Relaxed surfaces of Ba3HfO5 (I4/mcm)

Miller indices refer to the conventional cell with roughly a = 7.4 Å, c = 12.3 Å. A slab's termination, or an adsorbate's site, needn't be the most stable one. Unless it was free, the lattice is the bulk crystal's, which may come from another functional.

A (100) slab (18 Ba, 6 Hf and 30 O atoms), relaxed in r2SCAN with the first 18 atoms held:
54
Lattice="7.3487 0 0 0 12.4091 0 0 0 27.8118" pbc="T T F"
Ba 1.343 0 12.563
Ba 6.006 6.205 12.563
O 6.263 1.919 12.82
O 1.085 4.286 12.82
O 1.085 8.123 12.82
O 6.263 10.491 12.82
O 3.674 0 13.906
Hf 0 3.102 13.906
Ba 3.674 3.102 13.906
O 3.674 6.205 13.906
Hf 0 9.307 13.906
Ba 3.674 9.307 13.906
O 1.085 1.919 14.991
O 6.263 4.286 14.991
O 6.263 8.123 14.991
O 1.085 10.491 14.991
Ba 6.006 0 15.249
Ba 1.343 6.205 15.249
Ba 6.161 0 8.321
Ba 1.188 6.205 8.321
O 5.114 2.107 9.233
O 2.235 4.097 9.233
O 2.235 8.312 9.233
O 5.114 10.302 9.233
Hf 3.674 3.102 10.155
Hf 3.674 9.307 10.155
O 7.302 0 10.267
O 0.046 6.205 10.267
Ba 0 3.102 10.46
Ba 0 9.307 10.46
O 2.754 1.911 11.373
O 4.595 4.293 11.373
O 4.595 8.116 11.373
O 2.754 10.498 11.373
Ba 4.84 0 11.616
Ba 2.508 6.205 11.616
Ba 2.508 0 16.195
Ba 4.84 6.205 16.195
O 4.595 1.911 16.438
O 2.754 4.293 16.438
O 2.754 8.116 16.438
O 4.595 10.498 16.438
Ba 0 3.102 17.352
Ba 0 9.307 17.352
O 0.046 0 17.544
O 7.302 6.205 17.544
Hf 3.674 3.102 17.657
Hf 3.674 9.307 17.657
O 2.235 2.107 18.579
O 5.114 4.097 18.579
O 5.114 8.312 18.579
O 2.235 10.302 18.579
Ba 1.188 0 19.491
Ba 6.161 6.205 19.491

A (101) slab (24 Ba, 8 Hf and 40 O atoms), relaxed in r2SCAN with the first 30 atoms held:
72
Lattice="7.3487 0 0 0 14.4218 0 0 0 28.5334" pbc="T T F"
Ba 1.343 6.527 12.261
Ba 5.017 13.738 12.261
O 2.589 4.241 12.355
O 6.263 11.452 12.355
Ba 0 2.669 12.686
Hf 3.674 2.669 12.686
Hf 0 9.88 12.686
Ba 3.674 9.88 12.686
O 2.589 1.098 13.017
O 6.263 8.309 13.017
Ba 5.017 6.023 13.111
Ba 1.343 13.234 13.111
O 4.76 3.135 14.223
O 1.085 10.346 14.223
O 6.263 0.332 14.31
O 0 5.339 14.267
O 2.589 7.543 14.31
O 3.674 12.55 14.267
Ba 2.332 4.654 15.422
Ba 6.006 11.865 15.422
O 1.085 2.369 15.517
O 4.76 9.58 15.517
Hf 0 0.797 15.848
Ba 3.674 0.797 15.848
Ba 0 8.008 15.848
Hf 3.674 8.008 15.848
O 4.76 6.436 16.178
O 1.085 13.647 16.178
Ba 6.006 4.151 16.273
Ba 2.332 11.362 16.273
O 1.886 11.281 8.492
O 3.707 2.385 8.599
O 5.6 5.639 8.558
Ba 5.799 1.285 8.995
Ba 2.352 8.537 9.15
O 4.444 13.451 9.303
O 0.459 2.997 9.448
Ba 3.443 4.606 9.414
O 1.219 6.197 9.364
Hf 7.143 4.86 9.461
Hf 3.451 11.775 9.527
Ba 2.155 0.907 9.638
O 4.64 10.208 9.588
Ba 7.095 11.893 9.735
Ba 5.856 7.928 9.985
O 0.064 14.128 10.81
O 0.85 9.337 11.011
O 3.723 7.524 11.069
O 6.561 5.151 11.282
O 2.75 11.962 11.323
O 4.984 2.111 11.375
O 6.039 1.355 17.159
O 0.925 5.926 17.21
O 4.462 12.737 17.252
O 2.824 8.551 17.522
O 7.3 10.365 17.464
O 3.61 3.76 17.724
Ba 5.167 9.96 18.548
Ba 3.928 5.995 18.798
Ba 1.519 2.559 18.895
O 6.383 7.68 18.946
Hf 0.224 6.114 19.007
O 3.215 0.47 19.086
Hf 3.88 13.028 19.073
Ba 0.232 13.282 19.12
O 6.579 4.437 19.23
O 2.455 11.691 19.169
Ba 1.323 9.352 19.383
Ba 5.224 2.181 19.539
O 7.316 1.081 19.935
O 1.789 6.607 20.041
O 5.423 12.25 19.975

A (301) slab (30 Ba, 10 Hf and 50 O atoms), relaxed in r2SCAN with the first 41 atoms held:
90
Lattice="7.3487 0 0 -3.6744 18.9729 0 0 0 29.9876" pbc="T T F"
O 1.085 17.301 12.356
Ba 2.332 0.26 12.475
O 3.674 12.886 12.591
Ba 1.343 6.539 12.706
O -1.085 8.471 12.825
O 4.76 2.092 13.099
Hf 0 15.929 13.191
Ba 3.674 15.929 13.191
O 1.085 10.793 13.284
O 2.589 4.415 13.557
Ba 5.017 6.347 13.676
O 0 0 13.792
Ba -1.343 12.626 13.908
O 1.085 14.558 14.027
O 2.589 8.18 14.3
Ba 0 3.044 14.393
Hf 3.674 3.044 14.393
O -1.085 16.88 14.486
O 4.76 10.502 14.759
Ba 2.332 12.434 14.878
O 0 6.087 14.994
Ba 1.343 18.713 15.11
O 2.589 1.672 15.229
O -2.589 14.267 15.502
Ba 0 9.131 15.595
Hf 3.674 9.131 15.595
O 4.76 3.995 15.687
O 2.589 16.589 15.961
Ba -2.332 18.521 16.08
O 0 12.174 16.195
Ba 2.332 5.827 16.311
O 4.76 7.759 16.43
O 6.263 1.381 16.704
Ba 0 15.218 16.796
Hf 3.674 15.218 16.796
O 2.589 10.082 16.889
O 1.085 3.704 17.162
Ba 6.006 5.636 17.281
O 0 18.261 17.397
Ba 5.017 11.914 17.513
O 2.589 13.846 17.632
Ba 4.92 1.087 8.304
O -2.213 15.899 8.653
O 2.34 17.953 8.944
Ba 2.546 7.2 9.488
O 0.105 13.864 9.459
Ba 0.136 16.24 9.501
O 6.032 3.009 9.601
Hf 3.731 16.71 9.669
Ba -2.184 13.44 10.086
O 1.484 5.006 10.16
O 3.699 1.145 10.266
O 2.851 15.245 10.597
Hf 0.039 3.799 10.788
O 1.418 9.051 10.76
Ba 3.724 3.549 10.93
O -2.794 17.619 11.179
O -1.262 11.095 11.291
Ba 1.482 13.146 11.266
Ba 6.159 0.434 11.518
O 3.658 7.083 11.484
O 0.889 2.385 11.809
Hf 0.032 9.813 11.936
O -1.146 14.903 12.045
Ba 3.794 9.785 12.122
O 6.433 4.699 12.219
Ba 3.585 2.572 17.772
O 0.907 7.487 17.919
Hf -0.045 2.355 18.042
O -2.81 16.286 18.209
O -0.979 9.835 18.368
Ba 1.118 11.733 18.377
Ba 2.227 17.996 18.436
O 3.682 5.159 18.621
O 1.039 0.914 18.816
O -0.878 13.684 18.935
Ba 3.599 8.548 18.997
O 5.911 3.124 19.199
Hf -0.067 8.403 19.304
O 0.915 16.119 19.571
Ba -1.319 17.744 19.609
O 3.598 11.599 19.911
O 5.815 7.243 19.976
Ba 3.723 14.214 20.183
O 1.369 9.212 20.411
Hf -0.023 14.613 20.416
Ba 4.86 4.992 20.549
O 1.319 13.393 21.23
O -1.56 15.46 21.236
Ba 2.253 11.125 21.738

A (112) slab (18 Ba, 6 Hf and 30 O atoms), relaxed in r2SCAN with the first 24 atoms held:
54
Lattice="8.0931 0 0 0 10.3926 0 0 0 27.7512" pbc="T T F"
O 0.632 7.794 11.829
Ba 7.135 0 11.884
Ba 7.135 5.196 11.884
Ba 3.089 5.895 11.884
O 5.545 7.794 11.939
Ba 3.089 9.693 11.884
O 4.559 1.063 13.116
O 4.559 4.133 13.116
Ba 1.869 2.598 13.34
O 7.36 2.598 13.459
O 1.42 0 13.876
Hf 5.467 2.598 13.876
O 1.42 5.196 13.876
Hf 5.467 7.794 13.876
O 3.574 7.794 14.292
Ba 0.971 7.794 14.412
O 6.374 6.259 14.636
O 6.374 9.33 14.636
O 5.389 2.598 15.813
Ba 3.799 0 15.867
Ba 7.845 0.699 15.867
O 2.209 2.598 15.922
Ba 7.845 4.497 15.867
Ba 3.799 5.196 15.867
Ba 6.666 0.755 7.943
O 0.916 2.042 7.981
Ba 2.355 10.333 8.161
O 4.481 0.654 8.846
O 7.661 9.249 9.233
Ba 5.309 7.213 9.253
O 7.733 6.199 9.476
O 2.603 8.044 9.492
Hf 0.74 2.545 9.853
Hf 0.666 7.752 9.894
O 6.946 2.158 10.233
O 4.919 5.133 10.226
Ba 4.355 2.798 10.379
O 1.635 0.995 10.627
O 1.698 3.935 10.841
O 1.143 6.458 16.91
O 1.206 9.397 17.124
Ba 6.579 7.595 17.373
O 6.015 5.26 17.525
O 3.987 8.235 17.519
Hf 2.175 2.641 17.858
Hf 2.1 7.848 17.898
O 0.238 2.349 18.259
O 3.201 4.194 18.276
O 3.272 1.144 18.519
Ba 5.624 3.18 18.498
O 6.452 9.739 18.905
Ba 0.486 0.06 19.59
O 1.925 8.351 19.771
Ba 4.268 9.637 19.808
